Relaxed structures: Pnma Bi2S3(100) on F-43m CdTe(110)

2 cells of Bi2S3(100) on 3 of CdTe(110), with [010] along [1-1-2]; the film is strained by +1.8% and +0.3% in the plane and −0.5% along its normal. The learned potential PET-MAD placed the film on the substrate, for up to three pairs of terminations. DFT then relaxed up to 6 Å on each side of the interface, with the rest of the substrate held and the rest of the film rigid, and the same atoms of each slab alone.

The interface (32 Bi, 30 Cd, 48 S and 30 Te atoms), relaxed in r2SCAN+rVV10:
140
Lattice="4.6152 6.5269 0 -9.2304 6.5269 0 0 0 60.48" pbc="T T F"
Te -4.618 5.041 7.594
Te -0.002 5.041 7.594
Te -4.618 11.568 7.594
Cd -2.311 3.733 8.4
Cd 2.304 3.733 8.4
Cd -2.311 10.26 8.4
Cd -4.616 6.459 10.014
Cd -0.001 6.459 10.014
Cd -4.616 12.986 10.014
Te -6.926 8.105 10.142
Te -2.31 8.105 10.142
Te 2.305 8.106 10.142
Cd -2.308 3.264 12.404
Cd 2.308 3.264 12.404
Te -4.615 4.895 12.404
Te 0 4.895 12.404
Cd -2.308 9.79 12.404
Te -4.615 11.422 12.404
Cd 0 0 14.712
Te -2.308 1.632 14.712
Cd -4.615 6.527 14.712
Cd 0 6.527 14.712
Te -6.923 8.159 14.712
Te -2.308 8.159 14.712
Cd -2.308 3.264 17.02
Cd 2.308 3.264 17.02
Te -4.615 4.895 17.02
Te 0 4.895 17.02
Cd -2.308 9.79 17.02
Te -4.615 11.422 17.02
Cd 0 0 19.327
Te -2.308 1.632 19.327
Cd -4.615 6.527 19.327
Cd 0 6.527 19.327
Te -6.923 8.159 19.327
Te -2.308 8.159 19.327
Cd -2.308 3.264 21.635
Cd 2.308 3.263 21.635
Te -4.615 4.895 21.635
Te 0 4.895 21.635
Cd -2.308 9.79 21.635
Te -4.615 11.422 21.635
Cd 0 0 23.942
Te -2.308 1.632 23.942
Cd -4.615 6.527 23.942
Cd 0 6.527 23.942
Te -6.923 8.159 23.942
Te -2.308 8.159 23.942
Te -4.638 4.695 26.063
Cd -2.231 3.229 26.235
Cd 2.31 3.3 26.236
Te 0.013 4.949 26.289
Te -4.63 11.445 26.297
Cd -2.407 9.676 26.392
Cd -4.404 6.759 27.822
Cd 0.041 7.019 28.174
Cd -0.192 0.365 28.31
Te -6.807 7.997 28.366
Te -2.377 2.03 28.699
Te -2.364 8.269 28.866
S 4.273 6.558 30.991
S 1.834 3.491 31.084
Bi -7.103 7.395 31.653
Bi -4.775 10.508 31.668
S 0.616 6.736 31.915
S -1.622 3.498 31.991
S -2.091 11.111 32.829
S -4.375 7.808 32.869
Bi 0.545 4.394 33.227
Bi 2.69 7.733 33.175
Bi -1.514 8.234 33.642
Bi -3.772 4.988 33.677
S -5.579 11.108 34.015
S -7.94 7.932 34.055
S 0.797 9.051 34.804
S -1.561 5.858 34.852
Bi -5.349 8.496 35.219
Bi -3.022 11.771 35.187
S -2.682 9.106 35.846
S -5.005 5.795 35.864
S 0.805 4.181 36.661
S 3.112 7.445 36.661
Bi -1.805 3.583 37.279
Bi 0.502 6.846 37.279
S -7.263 7.42 37.708
S -4.955 10.683 37.708
S -2.132 6.244 38.518
S 0.176 9.507 38.518
Bi 2.042 3.287 38.892
Bi 4.35 6.551 38.892
Bi -5.106 5.904 39.271
Bi -2.799 9.168 39.271
S -0.929 2.941 39.644
S 1.379 6.205 39.644
S -5.033 8.295 40.458
S -2.725 11.558 40.458
Bi -1.255 5.607 40.886
Bi 1.053 8.87 40.886
S -3.867 5.011 41.501
S -1.56 8.274 41.501
S 1.9 3.38 42.324
S 4.208 6.643 42.324
Bi -7.027 7.243 42.944
Bi -4.72 10.506 42.944
S -1.572 3.406 43.37
S 0.736 6.67 43.37
S -4.39 7.844 44.181
S -2.082 11.107 44.181
Bi 0.661 4.274 44.553
Bi 2.968 7.537 44.553
Bi -3.726 4.925 44.935
Bi -1.419 8.188 44.935
S -7.902 7.883 45.311
S -5.594 11.147 45.311
S -1.492 5.795 46.118
S 0.815 9.058 46.118
Bi -5.266 8.482 46.546
Bi -2.958 11.746 46.546
S -4.963 5.814 47.167
S -2.655 9.078 47.167
S 0.785 4.182 47.97
S 3.093 7.445 47.97
Bi -1.839 3.592 48.626
Bi 0.468 6.855 48.626
S -7.276 7.431 49.029
S -4.968 10.695 49.029
S -2.149 6.256 49.796
S 0.158 9.52 49.796
Bi 1.988 3.332 50.18
Bi 4.296 6.595 50.18
Bi -5.307 6.04 50.738
Bi -2.999 9.304 50.738
S -0.905 2.927 50.975
S 1.402 6.191 50.975
S -5.13 8.364 51.95
S -2.822 11.627 51.95
Bi -1.372 5.706 52.148
Bi 0.935 8.97 52.148
S -3.866 5.02 52.876
S -1.558 8.283 52.876

The strained slab of Pnma Bi2S3(100) alone (32 Bi and 48 S atoms), relaxed in r2SCAN+rVV10:
80
Lattice="4.6152 6.5269 0 -9.2304 6.5269 0 0 0 35.84" pbc="T T F"
S 1.851 3.396 6.969
S 4.159 6.66 6.969
Bi -7.189 7.342 7.694
Bi -4.881 10.605 7.694
S -1.711 3.467 7.903
S 0.597 6.73 7.903
S -4.412 7.825 8.863
S -2.106 11.087 8.863
Bi 0.43 4.4 9.111
Bi 2.739 7.664 9.111
Bi -3.814 4.956 9.671
Bi -1.507 8.22 9.671
S -7.954 7.881 10.048
S -5.647 11.146 10.048
S -1.542 5.795 10.816
S 0.765 9.059 10.817
Bi -5.339 8.479 11.216
Bi -3.032 11.742 11.217
S -5.011 5.8 11.873
S -2.703 9.064 11.873
S 0.779 4.176 12.671
S 3.087 7.439 12.671
Bi -1.831 3.578 13.288
Bi 0.477 6.841 13.288
S -7.288 7.415 13.717
S -4.98 10.678 13.717
S -2.158 6.238 14.527
S 0.15 9.502 14.527
Bi 2.017 3.282 14.901
Bi 4.324 6.545 14.901
Bi -5.132 5.899 15.281
Bi -2.824 9.163 15.281
S -0.955 2.936 15.653
S 1.353 6.2 15.653
S -5.059 8.29 16.467
S -2.751 11.553 16.467
Bi -1.281 5.602 16.895
Bi 1.027 8.865 16.895
S -3.893 5.006 17.51
S -1.585 8.269 17.51
S 1.875 3.375 18.333
S 4.183 6.638 18.333
Bi -7.053 7.237 18.953
Bi -4.745 10.501 18.953
S -1.597 3.401 19.379
S 0.71 6.665 19.379
S -4.415 7.838 20.19
S -2.108 11.102 20.19
Bi 0.635 4.269 20.563
Bi 2.943 7.532 20.563
Bi -3.752 4.92 20.944
Bi -1.444 8.183 20.944
S -7.927 7.878 21.32
S -5.62 11.141 21.32
S -1.518 5.79 22.127
S 0.79 9.053 22.127
Bi -5.291 8.477 22.555
Bi -2.984 11.741 22.555
S -4.989 5.809 23.176
S -2.681 9.072 23.176
S 0.76 4.177 23.98
S 3.067 7.44 23.98
Bi -1.865 3.586 24.636
Bi 0.443 6.85 24.636
S -7.301 7.426 25.038
S -4.993 10.689 25.038
S -2.175 6.251 25.806
S 0.133 9.515 25.806
Bi 1.963 3.327 26.189
Bi 4.271 6.59 26.189
Bi -5.332 6.035 26.748
Bi -3.025 9.299 26.748
S -0.931 2.922 26.984
S 1.377 6.186 26.984
S -5.155 8.359 27.96
S -2.848 11.622 27.96
Bi -1.398 5.701 28.157
Bi 0.91 8.965 28.157
S -3.891 5.015 28.886
S -1.584 8.278 28.886
